Relaxed structures: I4/mmm TaNi2(001) on Pm-3m ScPd3(100)

8 cells of TaNi2(001) on 5 of ScPd3(100), with [110] along [012]; the film is strained by +0.0% and +0.0% in the plane and +0.1% along its normal. The learned potential PET-MAD placed the film on the substrate, for up to three pairs of terminations. DFT then relaxed up to 6 Å on each side of the interface, with the rest of the substrate held and the rest of the film rigid, and the same atoms of each slab alone.

The interface (48 Ni, 45 Pd, 15 Sc and 24 Ta atoms), relaxed in r2SCAN+rVV10:
132
Lattice="3.9657 7.9315 0 -7.9315 3.9657 0 0 0 35.84" pbc="T T F"
Pd -3.967 1.983 6.899
Pd -0.001 1.983 6.899
Pd -5.951 3.967 6.899
Pd -1.985 3.967 6.899
Pd 1.98 3.967 6.899
Pd -3.967 5.949 6.899
Pd -0.001 5.949 6.899
Pd -1.985 7.932 6.899
Pd 1.98 7.932 6.899
Pd -3.967 9.915 6.899
Sc 0 0.001 8.755
Pd -1.984 1.985 8.828
Sc -3.965 3.966 8.755
Sc 0 3.967 8.755
Pd -5.95 5.95 8.828
Pd -1.984 5.95 8.828
Pd 1.982 5.95 8.828
Sc -3.965 7.932 8.755
Sc 0 7.932 8.755
Pd -1.984 9.916 8.828
Pd -3.966 1.983 10.788
Pd 0 1.983 10.788
Pd -5.95 3.966 10.788
Pd -1.984 3.966 10.788
Pd 1.982 3.966 10.788
Pd -3.966 5.949 10.788
Pd 0 5.949 10.788
Pd -1.984 7.932 10.788
Pd 1.982 7.932 10.788
Pd -3.966 9.915 10.788
Sc -0.001 0.001 12.699
Sc -3.971 3.97 12.712
Sc -0.004 3.963 12.712
Pd -1.984 5.949 12.738
Sc -3.963 7.936 12.712
Sc 0.003 7.929 12.712
Pd -1.977 1.982 12.765
Pd -5.951 5.943 12.765
Pd 1.984 5.956 12.765
Pd -1.99 9.917 12.765
Pd -3.967 1.984 14.705
Pd -2.012 3.997 14.722
Pd 1.982 3.967 14.705
Pd -0.031 5.922 14.722
Pd -3.937 5.978 14.723
Pd -1.956 7.902 14.723
Pd -0.003 1.959 14.754
Pd -5.975 3.969 14.753
Pd 2.007 7.931 14.753
Pd -3.965 9.941 14.753
Sc -0.028 3.819 16.586
Sc -4.115 3.993 16.585
Sc 0.147 7.906 16.586
Sc -3.941 8.081 16.585
Sc -0.002 0.002 16.688
Pd -2.091 2.154 16.749
Pd 1.812 5.843 16.749
Pd -5.78 6.056 16.75
Pd -1.877 9.746 16.75
Pd -1.985 5.95 16.854
Ni -2.731 4.068 18.642
Ni -0.101 5.207 18.641
Ni -3.869 6.698 18.642
Ni -1.24 7.836 18.642
Ni 0.823 1.8 18.718
Ni -6.137 3.143 18.718
Ni 2.166 8.761 18.719
Ni -4.795 10.104 18.718
Ta -3.968 1.986 19.62
Ta 1.98 3.969 19.62
Ta -0.961 2.984 19.893
Ta -4.954 4.928 19.892
Ta 0.983 6.976 19.893
Ta -3.009 8.921 19.893
Ta -1.985 5.952 20.043
Ta -0.002 0.004 20.141
Ni -2.101 1.075 21.196
Ni -3.018 3.861 21.172
Ni 0.106 4.92 21.172
Ni 2.892 5.837 21.196
Ni -6.863 6.068 21.196
Ni -4.077 6.984 21.172
Ni -0.953 8.044 21.172
Ni -1.87 10.83 21.196
Ni -0.003 0.004 22.543
Ni -3.969 1.987 22.518
Ni -0.981 2.988 22.477
Ni 1.98 3.969 22.518
Ni -4.95 4.948 22.477
Ni -1.985 5.952 22.5
Ni 0.98 6.957 22.477
Ni -2.99 8.918 22.477
Ta -1.985 0.995 23.801
Ta 0.989 1.987 23.801
Ta -5.951 2.978 23.801
Ta -2.977 3.97 23.801
Ta -0.002 4.961 23.801
Ta 2.972 5.953 23.801
Ta -3.968 6.944 23.801
Ta -0.994 7.935 23.801
Ni -0.004 0.004 25.105
Ni -3.97 1.987 25.105
Ni -0.996 2.978 25.105
Ni 1.978 3.97 25.105
Ni -4.962 4.961 25.105
Ni -1.987 5.953 25.105
Ni 0.987 6.944 25.105
Ni -2.979 8.927 25.105
Ni -1.988 0.996 26.371
Ni 0.986 1.988 26.371
Ni -5.954 2.979 26.371
Ni -2.979 3.97 26.371
Ni -0.005 4.962 26.371
Ni 2.969 5.953 26.371
Ni -3.971 6.945 26.371
Ni -0.996 7.936 26.371
Ta -0.999 2.975 27.724
Ta 1.975 3.966 27.724
Ta -4.965 4.958 27.724
Ta -1.99 5.949 27.724
Ta 0.984 6.941 27.724
Ta 3.958 7.932 27.724
Ta -2.982 8.923 27.724
Ta -0.008 9.915 27.724
Ni 0.983 1.984 28.949
Ni -2.983 3.967 28.949
Ni -0.008 4.959 28.949
Ni 2.966 5.95 28.949
Ni -3.974 6.941 28.949
Ni -1 7.933 28.949
Ni 1.974 8.924 28.949
Ni -1.991 10.907 28.949

The strained slab of I4/mmm TaNi2(001) alone (48 Ni and 24 Ta atoms), relaxed in r2SCAN+rVV10:
72
Lattice="3.9657 7.9315 0 -7.9315 3.9657 0 0 0 24" pbc="T T F"
Ni -1.984 0.995 6.844
Ni 0.987 1.989 6.844
Ni -5.952 2.978 6.844
Ni -2.977 3.973 6.844
Ni -0.003 4.961 6.844
Ni 2.971 5.956 6.844
Ni -3.967 6.944 6.844
Ni -0.996 7.938 6.844
Ta -0.002 0.005 8.103
Ta -3.968 1.988 8.101
Ta -0.995 2.979 8.102
Ta 1.98 3.971 8.101
Ta -4.96 4.962 8.102
Ta -1.985 5.954 8.103
Ta 0.988 6.945 8.102
Ta -2.978 8.928 8.102
Ni -1.985 0.995 9.415
Ni 0.989 1.99 9.415
Ni -5.949 2.978 9.415
Ni -2.978 3.972 9.415
Ni -0.001 4.961 9.415
Ni 2.97 5.954 9.415
Ni -3.968 6.944 9.415
Ni -0.995 7.939 9.415
Ni -0.001 0.005 10.684
Ni -3.967 1.988 10.684
Ni -0.995 2.979 10.684
Ni 1.981 3.97 10.684
Ni -4.961 4.962 10.684
Ni -1.984 5.954 10.684
Ni 0.988 6.945 10.684
Ni -2.978 8.928 10.684
Ta -1.985 0.996 12.002
Ta 0.989 1.987 12.002
Ta -5.951 2.979 12.002
Ta -2.977 3.97 12.002
Ta -0.003 4.962 12.002
Ta 2.972 5.953 12.002
Ta -3.968 6.945 12.002
Ta -0.994 7.936 12.002
Ni -0.004 0.005 13.307
Ni -3.97 1.988 13.307
Ni -0.996 2.979 13.307
Ni 1.978 3.971 13.307
Ni -4.962 4.962 13.307
Ni -1.987 5.954 13.307
Ni 0.987 6.945 13.307
Ni -2.979 8.928 13.307
Ni -1.988 0.997 14.573
Ni 0.986 1.988 14.573
Ni -5.954 2.98 14.573
Ni -2.979 3.971 14.573
Ni -0.005 4.963 14.573
Ni 2.969 5.954 14.573
Ni -3.971 6.946 14.573
Ni -0.997 7.937 14.573
Ta -0.999 2.975 15.925
Ta 1.975 3.967 15.925
Ta -4.965 4.958 15.925
Ta -1.99 5.95 15.925
Ta 0.984 6.941 15.925
Ta 3.958 7.933 15.925
Ta -2.982 8.924 15.925
Ta -0.008 9.916 15.925
Ni 0.983 1.985 17.151
Ni -2.983 3.968 17.151
Ni -0.009 4.959 17.151
Ni 2.966 5.951 17.151
Ni -3.974 6.942 17.151
Ni -1 7.934 17.151
Ni 1.974 8.925 17.151
Ni -1.991 10.908 17.151

The interface (48 Ni, 45 Pd, 15 Sc and 24 Ta atoms), relaxed in r2SCAN+rVV10:
132
Lattice="3.9657 7.9315 0 -7.9315 3.9657 0 0 0 35.84" pbc="T T F"
Sc 0 0 6.961
Pd -1.988 1.98 6.966
Sc -3.965 3.966 6.961
Sc 0 3.966 6.961
Pd -5.954 5.946 6.966
Pd -1.988 5.946 6.966
Pd 1.978 5.946 6.966
Sc -3.965 7.931 6.961
Sc 0 7.931 6.961
Pd -1.988 9.912 6.966
Pd -0.002 1.98 8.882
Pd -5.949 3.965 8.882
Pd -1.983 3.965 8.882
Pd 1.983 3.965 8.882
Pd -3.967 5.946 8.882
Pd -0.001 5.946 8.882
Pd -1.983 7.931 8.882
Pd 1.982 7.931 8.882
Pd -3.967 9.912 8.882
Pd -0.001 9.912 8.882
Pd -1.984 1.984 10.874
Sc -3.966 3.964 10.896
Sc 0 3.964 10.896
Pd -5.949 5.95 10.874
Pd -1.983 5.95 10.874
Pd 1.982 5.95 10.874
Sc -3.966 7.93 10.896
Sc 0 7.93 10.896
Sc 3.966 7.93 10.896
Pd -1.984 9.915 10.874
Pd -1.984 3.966 12.833
Pd -3.967 9.914 12.833
Pd -3.967 1.985 12.865
Pd -0.002 1.974 12.859
Pd -5.941 3.965 12.858
Pd 1.973 3.967 12.858
Pd -0.001 5.947 12.865
Pd -3.966 5.957 12.858
Pd -1.986 7.932 12.866
Pd 1.984 7.932 12.865
Pd -1.988 2.023 14.838
Sc -0.036 3.947 14.789
Sc -3.933 3.986 14.789
Pd -5.95 5.949 14.832
Pd -1.98 5.909 14.839
Pd 2.021 5.953 14.839
Sc -0.001 7.932 14.788
Sc -3.987 7.966 14.788
Pd -2.024 9.911 14.839
Sc -3.947 11.863 14.79
Pd 0.083 1.687 16.835
Pd 1.684 3.883 16.834
Pd -1.986 3.966 16.837
Pd -5.653 4.051 16.837
Pd 0.213 6.038 16.831
Pd -4.051 6.248 16.836
Pd -1.896 7.719 16.828
Pd 1.894 8.148 16.83
Pd -0.215 9.828 16.828
Pd -3.969 9.914 16.837
Ni -2.653 2.204 18.6
Ni -0.224 3.236 18.604
Ni -7.205 3.747 18.604
Ni -3.749 4.699 18.605
Ni -1.322 5.731 18.598
Ni 2.199 6.616 18.599
Ni -4.701 8.153 18.605
Ni -2.205 9.25 18.599
Ta -0.004 7.933 19.165
Ta -5.953 5.95 19.401
Ta -1.005 0.963 19.788
Ta -4.931 2.967 19.788
Ta 0.958 4.968 19.788
Ta -2.97 6.971 19.789
Ta -1.987 3.967 20.127
Ta -3.969 9.916 20.127
Ni -3.085 1.771 21.041
Ni -0.889 6.165 21.04
Ni 1.765 7.048 21.041
Ni -1.773 8.818 21.04
Ni 0.17 2.855 21.064
Ni -6.824 4.141 21.064
Ni -4.144 5.08 21.064
Ni -5.083 7.759 21.064
Ni -0.998 0.98 22.365
Ni -4.949 2.973 22.365
Ni 0.973 4.961 22.365
Ni -2.976 6.955 22.365
Ni -1.988 3.967 22.477
Ni -5.953 5.95 22.475
Ni -0.005 7.933 22.493
Ni -3.971 9.916 22.477
Ta -2.979 1.984 23.714
Ta -0.005 2.976 23.714
Ta -6.945 3.967 23.714
Ta -3.97 4.959 23.714
Ta -0.996 5.95 23.714
Ta 1.978 6.942 23.714
Ta -4.962 7.933 23.714
Ta -1.988 8.925 23.714
Ni -0.998 0.993 25.019
Ni -4.964 2.976 25.019
Ni -1.99 3.968 25.019
Ni 0.985 4.959 25.019
Ni -5.955 5.951 25.019
Ni -2.981 6.942 25.019
Ni -0.007 7.933 25.019
Ni -3.972 9.916 25.019
Ni -2.982 1.985 26.285
Ni -0.007 2.977 26.285
Ni -6.947 3.968 26.285
Ni -3.973 4.96 26.285
Ni -0.999 5.951 26.285
Ni 1.975 6.943 26.285
Ni -4.964 7.934 26.285
Ni -1.99 8.925 26.285
Ta -1.001 0.99 27.637
Ta -4.967 2.973 27.637
Ta -1.993 3.964 27.637
Ta 0.981 4.955 27.637
Ta -5.958 5.947 27.637
Ta -2.984 6.938 27.637
Ta -0.01 7.93 27.637
Ta -3.976 9.913 27.637
Ni -2.985 1.982 28.862
Ni -0.011 2.974 28.862
Ni -6.951 3.965 28.862
Ni -3.977 4.956 28.862
Ni -1.002 5.948 28.862
Ni 1.972 6.939 28.862
Ni -4.968 7.931 28.862
Ni -1.994 8.922 28.862
